Relaxed crystal structures

Ta2VFe3 (P63/mmc), relaxed in r2SCAN:
{"group": "P6_3/mmc", "cell": {"a": 4.871, "c": 8.02}, "sites": [["Ta", "4f", "1/3", "2/3", 0.0622], ["V", "2a", 0, 0, 0], ["Fe", "6h", 0.8306, 0.6612, 0.25]]}
